Relaxed structures from a DFT study of the reaction O-Sn(NMe2)3* + O3 → O-Sn(NMe2)2(NMeCH2-OOOH)* (oxidant's insertion; following O-H* + Sn(NMe2)4 → O-Sn(NMe2)3* + HNMe2; the grafted Sn is bonded to one O of the surface) on α-cristobalite SiO2(101) with 4.9 single silanols per nm²

They can include metastable forms and reference structures, such as a clean host or a free molecule. Learned potentials proposed many of the starting structures, and made any amorphous part.

A slab (C6H33N3O67Si32Sn), relaxed in r2SCAN+rVV10 with the first 40 atoms held:
142
Lattice="12.8567 0 0 -2.0524 12.6918 0 0 0 27.5" pbc="T T F"
H 7.08 2.814 6
H 3.353 5.987 6
H -0.375 9.16 6
H 8.755 12.333 6
H 1.73 0.184 6.474
H 10.859 3.357 6.474
H 7.132 6.53 6.474
H 3.405 9.703 6.474
O 5.86 1.102 7.332
O 2.133 4.275 7.332
O 11.262 7.448 7.332
O 7.535 10.621 7.332
Si 6.589 2.542 7.355
Si 2.862 5.715 7.355
Si -0.866 8.888 7.355
Si 8.264 12.061 7.355
Si 2.254 0.295 7.843
O 9.267 0.518 7.773
Si 11.383 3.467 7.843
O 5.539 3.691 7.773
Si 7.656 6.64 7.843
O 1.812 6.864 7.773
Si 3.929 9.813 7.843
O 10.941 10.037 7.773
O 0 2.816 7.898
O 9.129 5.989 7.898
O 5.402 9.162 7.898
O 1.675 12.335 7.898
Si 5.232 0.017 8.345
O 2.383 1.84 8.29
Si 1.505 3.19 8.345
O 11.512 5.013 8.29
Si 10.634 6.363 8.345
O 7.785 8.186 8.29
Si 6.907 9.536 8.345
O 4.058 11.358 8.29
O 7.806 2.577 8.414
O 4.078 5.75 8.414
O 0.351 8.923 8.414
O 9.481 12.096 8.414
Si 10.777 11.238 8.84
Si 9.11 1.721 8.851
O 10.407 2.682 8.861
Si 5.376 4.888 8.852
O 6.678 5.846 8.863
Si 1.653 8.068 8.86
O 2.954 9.023 8.861
O -0.776 12.192 8.866
O 1.514 3.878 9.795
O 10.668 7.017 9.818
O 6.919 10.186 9.82
O 5.213 0.595 9.86
O 5.193 4.265 10.333
O 10.544 10.635 10.318
O 8.967 1.155 10.356
O 1.487 7.535 10.381
O 0.099 2.22 11.243
Si 0.856 3.653 11.24
O 9.165 5.394 11.222
Si 9.973 6.796 11.249
O 5.406 8.597 11.25
Si 4.582 0.436 11.342
Si 6.226 9.993 11.262
O 1.685 11.751 11.443
O 3.614 1.7 11.636
O -0.185 4.845 11.57
O 8.964 8.015 11.563
O 5.259 11.239 11.581
Si 11.039 10.868 11.834
Si 9.426 1.41 11.889
Si 5.661 4.541 11.859
Si 1.928 7.754 11.929
O 5.778 6.127 12.103
O -0.374 10.206 12.077
O 10.9 0.82 12.197
O 9.537 2.988 12.225
O 7.132 3.944 12.152
O 3.396 7.149 12.219
O -1.666 12.441 12.166
O 2.038 3.725 12.328
Si 12.466 1.151 12.362
Si 8.676 4.343 12.36
O 11.116 6.81 12.397
Si 4.965 7.496 12.359
O 2.004 9.307 12.362
O 7.392 9.971 12.386
O 5.757 0.443 12.459
Si 1.125 10.663 12.51
Si -0.409 5.953 12.731
Si 8.718 9.122 12.718
O 8.361 0.664 12.832
Si 3.324 2.835 12.761
O 0.859 6.945 12.847
O 9.97 10.143 12.818
Si 5.068 12.311 12.793
O 4.616 3.816 12.862
O -0.054 1.752 13.844
O 8.915 5.031 13.825
O 5.307 8.043 13.846
H 0.899 1.862 14.031
O 1.133 11.251 13.998
H 9.831 5.003 14.137
O -0.761 5.212 14.144
H 6.233 8.23 14.052
O 8.419 8.377 14.14
O 2.843 2.197 14.156
H 8.71 7.46 14.223
O 5.036 11.61 14.231
H -0.323 4.373 14.32
H -1.087 10.661 14.581
H 4.279 11.122 14.665
H 10.711 12.072 14.732
H 3.4 1.595 14.779
H 2.302 8.86 14.92
H 6.035 0.565 15.328
C -1.629 11.28 15.288
H 3.956 8.551 15.439
H 5.584 2.258 15.565
C 3.018 9.024 15.726
H 10.471 10.688 15.81
N 3.25 10.462 15.923
Sn 1.504 11.576 15.919
N 4.055 0.895 16.017
C 5.48 1.245 15.97
N -0.722 11.908 16.207
H 2.639 8.54 16.634
H 5.131 10.235 16.802
H 2.3 1.659 16.901
H 3.676 2.744 16.909
O 0.409 9.794 16.863
H 5.939 1.235 16.967
C 3.379 1.699 17.038
C 4.154 10.659 17.057
H 12.686 0.28 17.161
H 4.296 11.72 17.263
C -1.367 12.338 17.419
H -1.763 11.461 17.946
H 3.796 10.17 17.971
H 1.369 0.168 18.079
H 3.631 1.397 18.062
O 0.693 10.143 18.124
O 1.314 11.345 18.157

A slab (C6H33N3O67Si32Sn), relaxed in r2SCAN+rVV10 with the first 40 atoms held:
142
Lattice="12.8567 0 0 -2.0524 12.6918 0 0 0 27.5" pbc="T T F"
H 7.08 2.814 6
H 3.353 5.987 6
H -0.375 9.16 6
H 8.755 12.333 6
H 1.73 0.184 6.474
H 10.859 3.357 6.474
H 7.132 6.53 6.474
H 3.405 9.703 6.474
O 5.86 1.102 7.332
O 2.133 4.275 7.332
O 11.262 7.448 7.332
O 7.535 10.621 7.332
Si 6.589 2.542 7.355
Si 2.862 5.715 7.355
Si -0.866 8.888 7.355
Si 8.264 12.061 7.355
Si 2.254 0.295 7.843
O 9.267 0.518 7.773
Si 11.383 3.467 7.843
O 5.539 3.691 7.773
Si 7.656 6.64 7.843
O 1.812 6.864 7.773
Si 3.929 9.813 7.843
O 10.941 10.037 7.773
O 0 2.816 7.898
O 9.129 5.989 7.898
O 5.402 9.162 7.898
O 1.675 12.335 7.898
Si 5.232 0.017 8.345
O 2.383 1.84 8.29
Si 1.505 3.19 8.345
O 11.512 5.013 8.29
Si 10.634 6.363 8.345
O 7.785 8.186 8.29
Si 6.907 9.536 8.345
O 4.058 11.358 8.29
O 7.806 2.577 8.414
O 4.078 5.75 8.414
O 0.351 8.923 8.414
O 9.481 12.096 8.414
Si 10.778 11.24 8.842
Si 9.11 1.721 8.854
O 10.407 2.681 8.862
Si 5.375 4.887 8.854
O 6.678 5.845 8.864
Si 1.653 8.066 8.854
O 2.953 9.021 8.863
O -0.775 12.192 8.866
O 5.237 0.623 9.845
O 1.499 3.877 9.794
O 10.677 7.01 9.821
O 6.913 10.185 9.825
O 5.181 4.276 10.339
O 10.548 10.652 10.328
O 8.968 1.157 10.362
O 1.48 7.497 10.36
Si 0.869 3.634 11.248
O 9.201 5.358 11.221
O 5.459 8.539 11.239
Si 4.595 0.418 11.317
O 0.127 2.193 11.264
Si 9.992 6.769 11.252
Si 6.246 9.956 11.276
O 1.718 11.716 11.329
O 3.604 1.657 11.635
O -0.182 4.813 11.6
O 8.974 7.979 11.573
O 5.254 11.165 11.652
Si 11.064 10.867 11.841
Si 9.43 1.385 11.9
Si 5.662 4.507 11.869
Si 1.944 7.723 11.896
O 7.143 3.914 12.116
O -0.344 10.204 12.056
O 10.91 0.801 12.192
O 5.787 6.086 12.166
O 3.41 7.114 12.181
O -1.652 12.426 12.223
O 9.538 2.958 12.266
O 2.073 3.73 12.306
O 2.032 9.281 12.295
O 5.763 0.414 12.438
Si 12.473 1.139 12.39
Si 8.68 4.318 12.357
O 11.137 6.801 12.4
Si 4.975 7.465 12.357
O 7.424 9.937 12.391
Si 1.177 10.655 12.433
Si -0.391 5.939 12.742
Si 8.752 9.092 12.725
O 8.371 0.616 12.833
Si 3.323 2.794 12.76
O 0.878 6.937 12.84
O 10.012 10.109 12.826
Si 5.059 12.284 12.823
O 4.635 3.751 12.867
O 8.884 5.037 13.814
O 5.268 8.061 13.836
O -0.064 1.756 13.866
O 1.294 11.282 13.891
H 0.892 1.892 14.041
O 2.787 2.17 14.136
H 6.179 8.291 14.055
H 9.783 4.983 14.167
O -0.734 5.243 14.178
H 8.66 7.401 14.186
O 8.506 8.354 14.16
H -1.243 9.136 14.219
O 4.996 11.656 14.298
H -0.3 4.408 14.381
H 2.514 8.74 14.717
H 4.272 11.111 14.693
H 3.203 1.446 14.766
H 0.173 8.602 15.168
C -0.78 9.123 15.213
H -1.818 12.099 15.191
H 5.688 0.564 15.408
H 3.98 8.41 15.618
C 2.995 8.867 15.689
N -0.616 10.475 15.673
H 10.147 10.645 15.717
H 5.117 2.19 15.806
H 11.393 8.588 15.881
C -1.812 11.243 15.88
Sn 1.389 11.327 15.9
N 3.654 0.697 16.002
N 3.157 10.298 15.982
C 5.057 1.133 16.091
H 2.418 8.341 16.458
H 2.907 2.487 16.776
H 1.797 1.12 16.923
H -1.803 11.65 16.897
C 2.845 1.417 16.996
H 5.456 1.037 17.108
H 4.881 10.029 17.126
C 3.885 10.467 17.242
H 4.009 11.524 17.476
O 0.682 9.291 17.679
H 3.183 1.244 18.02
O 0.823 11.505 17.987
H 3.394 9.973 18.09
O 0.505 10.249 18.526

A slab (C6H33N3O67Si32Sn), relaxed in r2SCAN+rVV10 with the first 40 atoms held:
142
Lattice="12.8567 0 0 -2.0524 12.6918 0 0 0 27.5" pbc="T T F"
H 7.08 2.814 6
H 3.353 5.987 6
H -0.375 9.16 6
H 8.755 12.333 6
H 1.73 0.184 6.474
H 10.859 3.357 6.474
H 7.132 6.53 6.474
H 3.405 9.703 6.474
O 5.86 1.102 7.332
O 2.133 4.275 7.332
O 11.262 7.448 7.332
O 7.535 10.621 7.332
Si 6.589 2.542 7.355
Si 2.862 5.715 7.355
Si -0.866 8.888 7.355
Si 8.264 12.061 7.355
Si 2.254 0.295 7.843
O 9.267 0.518 7.773
Si 11.383 3.467 7.843
O 5.539 3.691 7.773
Si 7.656 6.64 7.843
O 1.812 6.864 7.773
Si 3.929 9.813 7.843
O 10.941 10.037 7.773
O 0 2.816 7.898
O 9.129 5.989 7.898
O 5.402 9.162 7.898
O 1.675 12.335 7.898
Si 5.232 0.017 8.345
O 2.383 1.84 8.29
Si 1.505 3.19 8.345
O 11.512 5.013 8.29
Si 10.634 6.363 8.345
O 7.785 8.186 8.29
Si 6.907 9.536 8.345
O 4.058 11.358 8.29
O 7.806 2.577 8.414
O 4.078 5.75 8.414
O 0.351 8.923 8.414
O 9.481 12.096 8.414
Si 10.777 11.239 8.845
Si 9.109 1.721 8.853
O 10.407 2.68 8.862
Si 5.375 4.888 8.855
O 6.679 5.844 8.864
Si 1.652 8.065 8.855
O 2.954 9.02 8.863
O -0.775 12.191 8.866
O 5.228 0.635 9.841
O 1.524 3.873 9.798
O 10.672 7.005 9.823
O 6.928 10.171 9.828
O 5.178 4.289 10.345
O 10.543 10.661 10.335
O 8.953 1.158 10.359
O 1.471 7.498 10.359
O 0.122 2.166 11.198
Si 0.871 3.606 11.237
O 9.19 5.351 11.22
Si 4.593 0.401 11.311
Si 9.99 6.758 11.256
O 5.468 8.523 11.251
Si 6.257 9.94 11.274
O 1.733 11.687 11.295
O -0.18 4.784 11.588
O 8.979 7.971 11.585
O 5.26 11.156 11.614
O 3.589 1.617 11.673
Si 9.417 1.38 11.896
Si 5.652 4.508 11.879
Si 1.932 7.711 11.899
Si 11.059 10.864 11.851
O 7.132 3.911 12.123
O -0.347 10.205 12.052
O 10.9 0.797 12.17
O 5.775 6.081 12.208
O 3.402 7.103 12.17
O -1.665 12.427 12.242
O 9.524 2.951 12.271
O 2.045 3.662 12.333
O 2.019 9.265 12.31
O 5.77 0.4 12.421
Si 12.461 1.146 12.352
Si 8.67 4.314 12.36
O 11.139 6.771 12.399
Si 4.96 7.463 12.372
O 7.427 9.932 12.397
Si 1.177 10.648 12.415
Si -0.392 5.905 12.738
Si 8.754 9.083 12.738
O 8.368 0.599 12.833
Si 3.322 2.766 12.789
O 0.873 6.908 12.835
O 10.014 10.1 12.838
Si 5.063 12.26 12.794
O 4.622 3.74 12.864
O -0.094 1.845 13.799
O 8.879 5.033 13.816
O 5.214 8.08 13.852
O 1.283 11.323 13.853
H 0.855 1.969 14
H 6.122 8.305 14.091
O 2.823 2.167 14.197
H 9.78 4.986 14.163
O -0.727 5.184 14.162
H 8.657 7.394 14.201
O 8.494 8.346 14.17
H -0.377 4.296 14.294
O 4.97 11.596 14.251
H 4.302 10.913 14.525
H 3.28 1.489 14.823
H 1.999 8.595 14.801
H 10.547 11.429 14.818
H -1.062 9.081 14.853
H 0.926 0.04 15.127
H 5.825 0.682 15.318
H 3.552 8.009 15.388
C -1.568 11.82 15.52
C 2.72 8.676 15.618
N 3.225 10.056 15.719
N -0.556 10.845 15.802
Sn 1.599 11.317 15.834
C -0.994 9.482 15.875
H 5.252 2.221 15.985
N 3.842 0.668 16.06
C 5.238 1.134 16.117
H 10.863 9.418 16.314
H -0.287 8.882 16.448
H 10.763 12.056 16.457
H 2.247 8.34 16.55
H 5.021 9.507 16.629
C 4.164 10.154 16.844
H 4.537 11.175 16.937
H 2.042 0.892 17.149
H 5.714 0.903 17.078
H 3.107 2.3 17.142
C 3.085 1.208 17.196
H 3.724 9.841 17.797
O 1.342 10.723 17.836
H 3.495 0.896 18.162
O -0.059 10.995 18.263
O -0.562 10.018 18.867

A slab (C6H33N3O67Si32Sn), relaxed in r2SCAN+rVV10 with the first 40 atoms held:
142
Lattice="12.8567 0 0 -2.0524 12.6918 0 0 0 27.5" pbc="T T F"
H 7.08 2.814 6
H 3.353 5.987 6
H -0.375 9.16 6
H 8.755 12.333 6
H 1.73 0.184 6.474
H 10.859 3.357 6.474
H 7.132 6.53 6.474
H 3.405 9.703 6.474
O 5.86 1.102 7.332
O 2.133 4.275 7.332
O 11.262 7.448 7.332
O 7.535 10.621 7.332
Si 6.589 2.542 7.355
Si 2.862 5.715 7.355
Si -0.866 8.888 7.355
Si 8.264 12.061 7.355
Si 2.254 0.294 7.843
O 9.266 0.518 7.774
Si 11.383 3.467 7.843
O 5.539 3.691 7.774
Si 7.656 6.64 7.843
O 1.812 6.864 7.774
Si 3.929 9.813 7.843
O 10.942 10.037 7.774
O 0 2.816 7.898
O 9.129 5.989 7.898
O 5.402 9.162 7.898
O 1.675 12.335 7.898
Si 5.232 0.017 8.345
O 2.383 1.84 8.29
Si 1.505 3.19 8.345
O 11.512 5.013 8.29
Si 10.634 6.363 8.345
O 7.785 8.186 8.29
Si 6.907 9.536 8.345
O 4.058 11.358 8.29
O 7.806 2.577 8.414
O 4.078 5.75 8.414
O 0.351 8.923 8.414
O 9.48 12.096 8.414
Si 10.777 11.241 8.839
Si 9.109 1.718 8.851
O 10.406 2.679 8.863
Si 5.376 4.889 8.853
O 6.678 5.846 8.865
Si 1.652 8.066 8.856
O 2.953 9.021 8.864
O -0.774 12.191 8.865
O 5.253 0.653 9.832
O 1.528 3.854 9.811
O 10.64 6.997 9.83
O 6.929 10.164 9.832
O 8.958 1.118 10.344
O 5.177 4.29 10.341
O 10.533 10.658 10.32
O 1.48 7.506 10.365
O 0.106 2.175 11.231
O 1.785 11.657 11.227
Si 4.615 0.386 11.291
Si 0.881 3.597 11.258
O 9.201 5.362 11.294
Si 9.998 6.771 11.292
O 5.496 8.485 11.251
Si 6.277 9.905 11.281
O -0.14 4.791 11.621
O 5.255 11.105 11.632
O 3.594 1.578 11.675
O 9.011 7.994 11.654
Si 11.085 10.868 11.82
Si 9.445 1.347 11.873
Si 5.685 4.482 11.868
Si 1.957 7.699 11.902
O -0.317 10.189 11.954
O 10.919 0.741 12.15
O 7.154 3.857 12.081
O 9.56 2.918 12.213
O 5.803 6.049 12.23
O 3.427 7.088 12.157
O -1.595 12.431 12.193
O 2.056 9.258 12.324
Si 1.191 10.626 12.329
O 5.783 0.378 12.413
Si 12.474 1.111 12.357
O 2.06 3.617 12.357
Si 8.686 4.267 12.378
O 11.178 6.776 12.395
Si 4.987 7.43 12.376
O 7.427 9.913 12.415
O 8.385 0.577 12.819
Si 3.355 2.741 12.781
O 4.653 3.708 12.849
Si -0.366 5.918 12.765
Si 8.792 9.134 12.788
O 10.039 10.162 12.824
Si 5.082 12.246 12.771
O 0.913 6.907 12.853
O -0.107 1.748 13.835
O 1.261 11.366 13.752
O 8.82 4.85 13.885
O 5.225 8.063 13.858
H 0.832 1.827 14.076
H 6.142 8.14 14.149
O 2.921 2.14 14.218
H 9.711 5.024 14.209
O -0.692 5.211 14.195
H -0.351 4.321 14.334
O 8.533 8.509 14.262
O 4.955 11.607 14.254
H 4.468 10.778 14.417
H 3.467 1.501 14.755
H 9.316 8.242 14.763
H -1.082 11.82 14.842
H 2.018 8.437 14.923
O 11.374 8.536 14.921
H 11.153 10.218 15.275
H 6.159 0.624 15.52
H 3.557 7.886 15.58
Sn 1.753 11.319 15.625
O -0.476 8.254 15.705
C -1.279 11.175 15.699
C 2.707 8.548 15.76
N 3.21 9.925 15.832
N 4.122 0.6 16.085
H 5.502 2.175 16.071
C 5.495 1.093 16.243
H 10.805 11.616 16.337
N -0.095 10.881 16.429
H 2.192 8.23 16.676
H 5.027 9.441 16.726
O -0.781 7.861 16.902
C 4.172 10.096 16.92
H 4.542 11.122 16.946
H 2.219 0.807 16.981
H 3.253 2.236 17.049
C 3.246 1.145 17.126
H 5.887 0.912 17.252
H -0.634 9.391 17.787
C -0.245 10.446 17.775
H 3.766 9.831 17.906
H 3.569 0.873 18.14
H 0.711 10.437 18.304
H -0.964 11.063 18.326

A slab (C6H33N3O64Si32Sn), relaxed in r2SCAN+rVV10 with the first 40 atoms held:
139
Lattice="12.8567 0 0 -2.0524 12.6918 0 0 0 27.5" pbc="T T F"
H 7.08 2.814 6
H 3.353 5.987 6
H -0.375 9.16 6
H 8.755 12.333 6
H 1.73 0.184 6.474
H 10.859 3.357 6.474
H 7.132 6.53 6.474
H 3.405 9.703 6.474
O 5.86 1.102 7.332
O 2.133 4.275 7.332
O 11.262 7.448 7.332
O 7.535 10.621 7.332
Si 6.589 2.542 7.355
Si 2.862 5.715 7.355
Si -0.866 8.888 7.355
Si 8.264 12.061 7.355
Si 2.254 0.294 7.843
O 9.266 0.518 7.774
Si 11.383 3.467 7.843
O 5.539 3.691 7.774
Si 7.656 6.64 7.843
O 1.812 6.864 7.774
Si 3.929 9.813 7.843
O 10.942 10.037 7.774
O 0 2.816 7.898
O 9.129 5.989 7.898
O 5.402 9.162 7.898
O 1.675 12.335 7.898
Si 5.232 0.017 8.345
O 2.383 1.84 8.29
Si 1.505 3.19 8.345
O 11.512 5.013 8.29
Si 10.634 6.363 8.345
O 7.785 8.186 8.29
Si 6.907 9.536 8.345
O 4.058 11.358 8.29
O 7.806 2.577 8.414
O 4.078 5.75 8.414
O 0.351 8.923 8.414
O 9.48 12.096 8.414
Si 10.775 11.238 8.847
Si 9.109 1.72 8.852
O 10.407 2.68 8.863
Si 5.377 4.889 8.854
O 6.679 5.846 8.865
Si 1.652 8.067 8.856
O 2.954 9.02 8.863
O -0.775 12.189 8.866
O 5.24 0.645 9.838
O 1.52 3.851 9.809
O 10.671 7.007 9.823
O 6.922 10.173 9.826
O 5.186 4.291 10.344
O 10.525 10.66 10.333
O 8.954 1.15 10.355
O 1.476 7.512 10.368
O 0.115 2.154 11.239
O 9.196 5.344 11.216
O 1.74 11.669 11.233
Si 4.59 0.389 11.297
Si 0.87 3.588 11.253
Si 9.989 6.756 11.255
O 5.473 8.518 11.256
Si 6.259 9.936 11.273
O -0.169 4.779 11.598
O 8.97 7.96 11.587
O 5.252 11.145 11.615
O 3.584 1.598 11.673
Si 9.422 1.374 11.89
Si 5.662 4.507 11.878
Si 1.93 7.716 11.91
Si 11.045 10.845 11.851
O -0.349 10.19 12.002
O 7.142 3.912 12.129
O 10.895 0.777 12.174
O 5.772 6.078 12.219
O 3.402 7.115 12.185
O -1.664 12.403 12.248
O 9.535 2.944 12.26
O 2.049 3.644 12.348
O 2.016 9.272 12.337
O 5.751 0.373 12.426
Si 12.456 1.116 12.382
Si 8.683 4.308 12.358
O 11.139 6.762 12.396
Si 4.963 7.463 12.382
O 7.43 9.943 12.389
Si 1.162 10.65 12.358
Si -0.391 5.903 12.742
Si 8.743 9.075 12.74
O 8.354 0.609 12.822
Si 3.334 2.755 12.785
O 0.874 6.906 12.841
O 10.013 10.072 12.835
Si 5.063 12.258 12.782
O 4.634 3.726 12.853
O -0.112 1.784 13.842
O 8.901 5.014 13.818
O 1.255 11.402 13.766
O 5.226 8.086 13.861
H 0.828 1.842 14.088
H 9.809 4.983 14.149
H 6.147 8.264 14.096
O 2.876 2.163 14.212
O -0.726 5.179 14.166
H 8.659 7.396 14.208
O 8.422 8.33 14.156
H -0.367 4.294 14.298
O 4.991 11.606 14.253
H 4.356 10.905 14.518
H 3.386 1.515 14.794
H -1.287 11.557 14.919
H 2.026 8.581 14.974
H -1.352 9.803 15.157
H 6.02 0.69 15.356
H 3.619 8.071 15.522
C -1.292 10.771 15.675
Sn 1.626 11.385 15.684
C 2.764 8.703 15.77
N 3.21 10.101 15.846
H 5.392 2.257 15.894
N 4.032 0.674 16.078
C 5.406 1.182 16.108
H 10.65 10.887 16.268
N -0.13 10.885 16.547
H 2.323 8.35 16.712
H 5.041 9.674 16.755
C 4.158 10.294 16.943
H 3.175 2.33 17.03
H 4.488 11.332 16.983
H 5.877 1.043 17.089
H 2.224 0.837 17.156
C 3.234 1.246 17.168
H -0.18 8.845 17.194
C -0.116 9.871 17.587
H 3.752 10.006 17.923
H 3.677 1.052 18.154
H 0.79 9.946 18.194
H -0.972 10.018 18.258

A slab (C6H33N3O67Si32Sn), relaxed in r2SCAN+rVV10 with the first 40 atoms held:
142
Lattice="12.8567 0 0 -2.0524 12.6918 0 0 0 27.5" pbc="T T F"
H 7.08 2.814 6
H 3.353 5.987 6
H -0.375 9.16 6
H 8.755 12.333 6
H 1.73 0.184 6.474
H 10.859 3.357 6.474
H 7.132 6.53 6.474
H 3.405 9.703 6.474
O 5.86 1.102 7.332
O 2.133 4.275 7.332
O 11.262 7.448 7.332
O 7.535 10.621 7.332
Si 6.589 2.542 7.355
Si 2.862 5.715 7.355
Si -0.866 8.888 7.355
Si 8.264 12.061 7.355
Si 2.254 0.295 7.843
O 9.267 0.518 7.773
Si 11.383 3.467 7.843
O 5.539 3.691 7.773
Si 7.656 6.64 7.843
O 1.812 6.864 7.773
Si 3.929 9.813 7.843
O 10.941 10.037 7.773
O 0 2.816 7.898
O 9.129 5.989 7.898
O 5.402 9.162 7.898
O 1.675 12.335 7.898
Si 5.232 0.017 8.345
O 2.383 1.84 8.29
Si 1.505 3.19 8.345
O 11.512 5.013 8.29
Si 10.634 6.363 8.345
O 7.785 8.186 8.29
Si 6.907 9.536 8.345
O 4.058 11.358 8.29
O 7.806 2.577 8.414
O 4.078 5.75 8.414
O 0.351 8.923 8.414
O 9.481 12.096 8.414
Si 10.778 11.241 8.839
Si 9.107 1.72 8.853
O 10.407 2.678 8.864
Si 5.373 4.888 8.854
O 6.68 5.841 8.866
Si 1.651 8.066 8.851
O 2.955 9.019 8.864
O -0.774 12.192 8.865
O 5.253 0.637 9.842
O 1.499 3.877 9.798
O 10.665 6.985 9.831
O 6.964 10.141 9.847
O 5.149 4.299 10.344
O 10.55 10.648 10.318
O 8.937 1.146 10.352
O 1.464 7.499 10.353
O 0.173 2.122 11.209
O 5.572 8.402 11.221
O 1.823 11.599 11.225
Si 4.645 0.331 11.31
Si 0.9 3.567 11.256
O 9.236 5.301 11.268
Si 10.029 6.712 11.281
Si 6.326 9.834 11.297
O 9.017 7.912 11.65
O 3.619 1.505 11.732
O -0.166 4.709 11.679
O 5.299 11.013 11.681
Si -1.736 10.841 11.814
Si 9.451 1.312 11.88
Si 5.682 4.436 11.867
Si 1.987 7.665 11.876
O 7.163 3.81 11.997
O -0.287 10.155 11.95
O 10.938 0.713 12.072
O 3.455 7.027 12.063
O -1.586 12.396 12.213
Si 12.485 1.084 12.335
O 9.545 2.869 12.311
O 2.121 3.619 12.297
O 5.82 5.991 12.292
Si 5 7.383 12.348
O 2.084 9.21 12.333
Si 1.225 10.585 12.344
O 5.827 0.296 12.418
Si 8.681 4.227 12.356
O 11.204 6.729 12.391
O 7.456 9.79 12.467
O 8.432 0.489 12.82
Si 3.357 2.702 12.797
Si -0.324 5.893 12.766
O 0.965 6.851 12.829
Si 8.858 9.05 12.791
O 10.083 10.098 12.809
Si 5.118 12.167 12.811
O 4.686 3.637 12.861
O -0.185 1.75 13.805
O 5.147 8.06 13.817
O 1.31 11.334 13.754
O 8.878 4.835 13.855
H 0.725 1.99 14.048
H 8.592 5.739 14.025
H 5.972 8.51 14.025
O 2.829 2.17 14.222
O -0.497 5.299 14.284
O 8.756 8.354 14.26
O 5.041 11.556 14.302
H 11.626 4.687 14.413
H 4.319 10.986 14.633
H 3.238 1.469 14.819
H 9.54 8.467 14.817
H 10.947 11.435 14.851
H 2.405 8.499 14.99
H 5.738 0.594 15.166
O -0.273 8.391 15.154
H 1.048 0.149 15.403
H -0.186 6.541 15.481
H 5.171 2.17 15.736
Sn 1.405 11.301 15.705
C -1.469 11.911 15.731
H 3.926 8.293 15.848
O 11.39 8.928 15.768
C 2.933 8.74 15.912
C 5.206 1.099 15.97
O 0.169 7.317 15.975
N 3.837 0.59 16.097
N 3.079 10.193 16.055
N -0.49 11.057 16.411
H 10.582 12.171 16.426
H 2.392 8.284 16.749
C -1.021 9.818 16.831
H 5.783 0.982 16.895
H 3.079 2.269 17.095
H 4.833 10.13 17.184
C 3.167 1.189 17.252
C 3.814 10.52 17.277
H 2.166 0.778 17.377
H -0.314 9.256 17.444
H 10.9 9.972 17.384
H 3.885 11.599 17.41
H 3.725 1.028 18.184
H 3.368 10.078 18.179
